Relaxed structures: Fm-3m TiC(100) on Im-3m W(100)

1 cell of TiC(100) on 1 of W(100), with [01-1] along [001]; the film is strained by +3.3% and +3.3% in the plane and −1.3% along its normal. The learned potential PET-MAD placed the film on the substrate, for up to three pairs of terminations. DFT then relaxed up to 6 Å on each side of the interface, with the rest of the substrate held and the rest of the film rigid, and the same atoms of each slab alone.

The interface (6 C, 6 Ti and 8 W atoms), relaxed in r2SCAN+rVV10:
20
Lattice="3.1589 0 0 0 3.1589 0 0 0 38.4" pbc="T T F"
W 1.586 1.579 7.445
W 0.002 0.001 8.84
W 1.58 1.579 10.49
W 0 0 12.034
W 1.579 1.58 13.631
W 3.159 0.001 15.185
W 1.579 1.582 16.808
W 3.158 0.003 18.26
C 3.158 0.005 20.29
Ti 1.578 1.584 20.361
C 1.578 1.585 22.419
Ti 3.158 0.005 22.451
C 3.157 0.006 24.561
Ti 1.578 1.585 24.562
Ti 3.156 0.008 26.692
C 1.579 1.584 26.698
C 3.156 0.005 28.825
Ti 1.579 1.587 28.813
Ti 3.157 0.006 30.87
C 1.578 1.584 30.96

The strained slab of Fm-3m TiC(100) alone (6 C and 6 Ti atoms), relaxed in r2SCAN+rVV10:
12
Lattice="3.1589 0 0 0 3.1589 0 0 0 24" pbc="T T F"
C 3.156 0.007 6.666
Ti 1.577 1.588 6.752
Ti 3.157 0.008 8.809
C 1.577 1.587 8.794
C 3.157 0.008 10.925
Ti 1.578 1.588 10.937
Ti 3.156 0.01 13.065
C 1.579 1.586 13.072
C 3.156 0.006 15.198
Ti 1.578 1.589 15.187
Ti 3.157 0.008 17.243
C 1.578 1.586 17.333
